Relaxed structures from a DFT study of SiC (P63mc); 4H polytype, in shear on (10-10) along [-12-10]

They can include metastable forms, forms that only their symmetry keeps from distorting, and reference structures, such as a clean host or a free molecule. Many lattices were held, and may come from another functional.

The crystal (SiC), relaxed in r2SCAN with its shear strain held at 1.4% and its other strains free:
{"group": "P2_1", "cell": {"a": 3.058, "b": 10.074, "c": 3.076, "beta": 119.39}, "sites": [["C", "2a", 0, 0.8127, 0], ["C", "2a", 0.3336, 0.5621, 0.663], ["Si", "2a", 0.0001, 0.5001, 0.9984], ["Si", "2a", 0.3335, 0.7501, 0.6647]]}

The crystal (SiC), relaxed in r2SCAN with its shear strain held at 3.5% and its other strains free:
{"group": "P2_1", "cell": {"a": 3.032, "b": 10.072, "c": 3.074, "beta": 118.44}, "sites": [["C", "2a", 0, 0.8127, 0], ["C", "2a", 0.3341, 0.562, 0.6574], ["Si", "2a", 0.0001, 0.5001, 0.9958], ["Si", "2a", 0.334, 0.7501, 0.6619]]}

The crystal (SiC), relaxed in r2SCAN with its shear strain held at 7% and its other strains free:
{"group": "P2_1", "cell": {"a": 2.995, "b": 10.065, "c": 3.067, "beta": 116.73}, "sites": [["C", "2a", 0.0002, 0.8127, 0.9998], ["C", "2a", 0.3387, 0.562, 0.6497], ["Si", "2a", 0.0025, 0.5001, 0.9924], ["Si", "2a", 0.3363, 0.7501, 0.6575]]}

The crystal (SiC), relaxed in r2SCAN with its shear strain held at 10.5% and its other strains free:
{"group": "P2_1", "cell": {"a": 2.963, "b": 10.055, "c": 3.057, "beta": 114.93}, "sites": [["C", "2a", 0.0009, 0.8128, 0], ["C", "2a", 0.3453, 0.562, 0.6423], ["Si", "2a", 0.0057, 0.5001, 0.989], ["Si", "2a", 0.3403, 0.7501, 0.6539]]}

The crystal (SiC), relaxed in r2SCAN with its shear strain held at 14% and its other strains free:
{"group": "P2_1", "cell": {"a": 2.936, "b": 10.039, "c": 3.043, "beta": 113.03}, "sites": [["C", "2a", 0.0015, 0.8128, 0.9999], ["C", "2a", 0.3537, 0.562, 0.6347], ["Si", "2a", 0.0096, 0.5001, 0.9854], ["Si", "2a", 0.3452, 0.7501, 0.6499]]}

The crystal (SiC), relaxed in r2SCAN with its shear strain held at 17.5% and its other strains free:
{"group": "P2_1", "cell": {"a": 2.916, "b": 10.017, "c": 3.026, "beta": 111.04}, "sites": [["C", "2a", 0.0022, 0.8128, 0.9995], ["C", "2a", 0.364, 0.562, 0.627], ["Si", "2a", 0.0143, 0.5, 0.9815], ["Si", "2a", 0.3512, 0.7502, 0.6461]]}

The crystal (SiC), relaxed in r2SCAN with its shear strain held at 21% and its other strains free:
{"group": "P2_1", "cell": {"a": 2.898, "b": 9.988, "c": 3.008, "beta": 109.02}, "sites": [["C", "2a", 0.0025, 0.8128, 0.9989], ["C", "2a", 0.3749, 0.5619, 0.6187], ["Si", "2a", 0.0194, 0.5001, 0.9777], ["Si", "2a", 0.3573, 0.7503, 0.6411]]}

The crystal (SiC), relaxed in r2SCAN with its shear strain held at 24.5% and its other strains free:
{"group": "P2_1", "cell": {"a": 2.885, "b": 9.953, "c": 2.99, "beta": 106.97}, "sites": [["C", "2a", 0.0026, 0.8127, 0.9985], ["C", "2a", 0.3864, 0.5617, 0.6096], ["Si", "2a", 0.0243, 0.5001, 0.974], ["Si", "2a", 0.3638, 0.7504, 0.6353]]}

The crystal (SiC), relaxed in r2SCAN with its shear strain held at 31.5% and its other strains free:
{"group": "P2_1", "cell": {"a": 2.863, "b": 9.861, "c": 2.948, "beta": 102.81}, "sites": [["C", "2a", 0.0026, 0.8123, 0.9983], ["C", "2a", 0.4091, 0.5613, 0.5898], ["Si", "2a", 0.0325, 0.5004, 0.9693], ["Si", "2a", 0.3782, 0.751, 0.6199]]}

The crystal (SiC), relaxed in r2SCAN with its shear strain held at 35% and its other strains free:
{"group": "P2_1", "cell": {"a": 2.851, "b": 9.814, "c": 2.925, "beta": 100.71}, "sites": [["C", "2a", 0.0023, 0.8118, 0.9988], ["C", "2a", 0.4193, 0.561, 0.5791], ["Si", "2a", 0.0351, 0.5008, 0.9694], ["Si", "2a", 0.3859, 0.7514, 0.6093]]}

The crystal (SiC), relaxed in r2SCAN with its shear strain held at 28% and its other strains free:
{"group": "P2_1", "cell": {"a": 2.873, "b": 9.911, "c": 2.969, "beta": 104.89}, "sites": [["C", "2a", 0.0029, 0.8125, 0.9984], ["C", "2a", 0.3976, 0.5616, 0.6], ["Si", "2a", 0.0284, 0.5003, 0.9714], ["Si", "2a", 0.3711, 0.7506, 0.6283]]}

The crystal (SiC), relaxed in PBEsol with its shear strain held at 1.4% and its other strains free:
{"group": "P2_1", "cell": {"a": 3.061, "b": 10.081, "c": 3.079, "beta": 119.39}, "sites": [["C", "2a", 0, 0.8127, 0.0001], ["C", "2a", 0.3336, 0.5621, 0.6628], ["Si", "2a", 0.0001, 0.5002, 0.9984], ["Si", "2a", 0.3335, 0.7501, 0.6645]]}

The crystal (SiC), relaxed in PBEsol with its shear strain held at 3.5% and its other strains free:
{"group": "P2_1", "cell": {"a": 3.036, "b": 10.079, "c": 3.077, "beta": 118.43}, "sites": [["C", "2a", 0, 0.8127, 0.0001], ["C", "2a", 0.3345, 0.562, 0.6571], ["Si", "2a", 0.0005, 0.5002, 0.9959], ["Si", "2a", 0.3341, 0.7501, 0.6615]]}

The crystal (SiC), relaxed in PBEsol with its shear strain held at 7% and its other strains free:
{"group": "P2_1", "cell": {"a": 2.998, "b": 10.073, "c": 3.07, "beta": 116.72}, "sites": [["C", "2a", 0.0006, 0.8127, 0.0004], ["C", "2a", 0.3397, 0.562, 0.6494], ["Si", "2a", 0.0033, 0.5002, 0.9929], ["Si", "2a", 0.3369, 0.7501, 0.6574]]}

The crystal (SiC), relaxed in PBEsol with its shear strain held at 10.5% and its other strains free:
{"group": "P2_1", "cell": {"a": 2.965, "b": 10.06, "c": 3.059, "beta": 114.92}, "sites": [["C", "2a", 0.0015, 0.8127, 0.0011], ["C", "2a", 0.3463, 0.5619, 0.6408], ["Si", "2a", 0.0063, 0.5002, 0.989], ["Si", "2a", 0.3412, 0.7501, 0.6535]]}

The crystal (SiC), relaxed in PBEsol with its shear strain held at 14% and its other strains free:
{"group": "P2_1", "cell": {"a": 2.939, "b": 10.042, "c": 3.043, "beta": 113.0}, "sites": [["C", "2a", 0.0015, 0.8127, 0.9999], ["C", "2a", 0.3548, 0.5619, 0.6323], ["Si", "2a", 0.0099, 0.5002, 0.9848], ["Si", "2a", 0.346, 0.7502, 0.6482]]}

The crystal (SiC), relaxed in PBEsol with its shear strain held at 17.5% and its other strains free:
{"group": "P2_1", "cell": {"a": 2.917, "b": 10.016, "c": 3.026, "beta": 111.02}, "sites": [["C", "2a", 0.0018, 0.8127, 0.999], ["C", "2a", 0.3663, 0.5618, 0.6242], ["Si", "2a", 0.0157, 0.5002, 0.9815], ["Si", "2a", 0.3518, 0.7503, 0.6427]]}

The crystal (SiC), relaxed in PBEsol with its shear strain held at 21% and its other strains free:
{"group": "P2_1", "cell": {"a": 2.901, "b": 9.981, "c": 3.005, "beta": 108.96}, "sites": [["C", "2a", 0.0034, 0.8126, 0.9995], ["C", "2a", 0.3784, 0.5617, 0.6151], ["Si", "2a", 0.021, 0.5003, 0.9775], ["Si", "2a", 0.36, 0.7504, 0.6383]]}

The crystal (SiC), relaxed in PBEsol with its shear strain held at 24.5% and its other strains free:
{"group": "P2_1", "cell": {"a": 2.884, "b": 9.934, "c": 2.985, "beta": 106.91}, "sites": [["C", "2a", 0.0042, 0.8123, 0.9997], ["C", "2a", 0.3898, 0.5615, 0.6047], ["Si", "2a", 0.0253, 0.5004, 0.9747], ["Si", "2a", 0.3676, 0.7508, 0.6309]]}

The crystal (SiC), relaxed in PBEsol with its shear strain held at 31.5% and its other strains free:
{"group": "P2_1", "cell": {"a": 2.856, "b": 9.826, "c": 2.941, "beta": 102.75}, "sites": [["C", "2a", 0.0031, 0.8116, 0.9986], ["C", "2a", 0.4135, 0.5608, 0.5837], ["Si", "2a", 0.033, 0.501, 0.9716], ["Si", "2a", 0.3831, 0.7516, 0.6115]]}

The crystal (SiC), relaxed in PBEsol with its shear strain held at 28% and its other strains free:
{"group": "P2_1", "cell": {"a": 2.87, "b": 9.883, "c": 2.963, "beta": 104.83}, "sites": [["C", "2a", 0.0033, 0.812, 0.9986], ["C", "2a", 0.4021, 0.5612, 0.5947], ["Si", "2a", 0.0297, 0.5007, 0.9728], ["Si", "2a", 0.3747, 0.7511, 0.6216]]}

The crystal (SiC), relaxed in RPBE with its shear strain held at 1.4% and its other strains free:
{"group": "P2_1", "cell": {"a": 3.089, "b": 10.172, "c": 3.107, "beta": 119.39}, "sites": [["C", "2a", 0, 0.8127, 0.0001], ["C", "2a", 0.3336, 0.5621, 0.663], ["Si", "2a", 0.0001, 0.5002, 0.9984], ["Si", "2a", 0.3335, 0.7501, 0.6648]]}

The crystal (SiC), relaxed in RPBE with its shear strain held at 3.5% and its other strains free:
{"group": "P2_1", "cell": {"a": 3.063, "b": 10.169, "c": 3.105, "beta": 118.43}, "sites": [["C", "2a", 0.0001, 0.8127, 0.0002], ["C", "2a", 0.3347, 0.562, 0.6578], ["Si", "2a", 0.0006, 0.5002, 0.9961], ["Si", "2a", 0.3341, 0.7501, 0.6621]]}

The crystal (SiC), relaxed in RPBE with its shear strain held at 7% and its other strains free:
{"group": "P2_1", "cell": {"a": 3.025, "b": 10.165, "c": 3.098, "beta": 116.73}, "sites": [["C", "2a", 0.0003, 0.8127, 0.0003], ["C", "2a", 0.3388, 0.5621, 0.6498], ["Si", "2a", 0.0025, 0.5001, 0.9925], ["Si", "2a", 0.3364, 0.7501, 0.658]]}

The crystal (SiC), relaxed in RPBE with its shear strain held at 10.5% and its other strains free:
{"group": "P2_1", "cell": {"a": 2.992, "b": 10.154, "c": 3.087, "beta": 114.93}, "sites": [["C", "2a", 0.0005, 0.8127, 0.0001], ["C", "2a", 0.3454, 0.5621, 0.6424], ["Si", "2a", 0.0058, 0.5001, 0.9893], ["Si", "2a", 0.3399, 0.7501, 0.6538]]}

The crystal (SiC), relaxed in RPBE with its shear strain held at 14% and its other strains free:
{"group": "P2_1", "cell": {"a": 2.965, "b": 10.141, "c": 3.072, "beta": 113.02}, "sites": [["C", "2a", 0.0014, 0.8128, 0.0005], ["C", "2a", 0.3533, 0.562, 0.6346], ["Si", "2a", 0.009, 0.5001, 0.9853], ["Si", "2a", 0.3452, 0.7501, 0.6506]]}

The crystal (SiC), relaxed in RPBE with its shear strain held at 17.5% and its other strains free:
{"group": "P2_1", "cell": {"a": 2.944, "b": 10.115, "c": 3.056, "beta": 111.05}, "sites": [["C", "2a", 0.0015, 0.8128, 0.9997], ["C", "2a", 0.3637, 0.5619, 0.6268], ["Si", "2a", 0.0141, 0.5001, 0.9817], ["Si", "2a", 0.3505, 0.7502, 0.6458]]}

The crystal (SiC), relaxed in RPBE with its shear strain held at 21% and its other strains free:
{"group": "P2_1", "cell": {"a": 2.926, "b": 10.083, "c": 3.037, "beta": 109.02}, "sites": [["C", "2a", 0.002, 0.8127, 0.9994], ["C", "2a", 0.3753, 0.5619, 0.6187], ["Si", "2a", 0.0195, 0.5001, 0.9786], ["Si", "2a", 0.3571, 0.7503, 0.6408]]}

The crystal (SiC), relaxed in RPBE with its shear strain held at 24.5% and its other strains free:
{"group": "P2_1", "cell": {"a": 2.912, "b": 10.044, "c": 3.018, "beta": 106.96}, "sites": [["C", "2a", 0.1133, 0.0617, 0.3906], ["C", "2a", 0.4974, 0.3126, 0.0008], ["Si", "2a", 0.1359, 0.2505, 0.3655], ["Si", "2a", 0.4758, 0.0002, 0.0246]]}

The crystal (SiC), relaxed in RPBE with its shear strain held at 31.5% and its other strains free:
{"group": "P2_1", "cell": {"a": 2.887, "b": 9.944, "c": 2.973, "beta": 102.79}, "sites": [["C", "2a", 0.0904, 0.0612, 0.9118], ["C", "2a", 0.4974, 0.3121, 0.5011], ["Si", "2a", 0.121, 0.2511, 0.8824], ["Si", "2a", 0.4675, 0.0006, 0.5294]]}

The crystal (SiC), relaxed in RPBE with its shear strain held at 35% and its other strains free:
{"group": "P2_1", "cell": {"a": 2.872, "b": 9.894, "c": 2.951, "beta": 100.71}, "sites": [["C", "2a", 0.0806, 0.0609, 0.922], ["C", "2a", 0.4971, 0.3116, 0.5005], ["Si", "2a", 0.1126, 0.2516, 0.8939], ["Si", "2a", 0.4655, 0.0009, 0.528]]}

The crystal (SiC), relaxed in RPBE with its shear strain held at 28% and its other strains free:
{"group": "P2_1", "cell": {"a": 2.899, "b": 9.997, "c": 2.996, "beta": 104.88}, "sites": [["C", "2a", 0.0026, 0.8124, 0.999], ["C", "2a", 0.398, 0.5615, 0.5992], ["Si", "2a", 0.0283, 0.5003, 0.9728], ["Si", "2a", 0.3714, 0.7507, 0.6267]]}
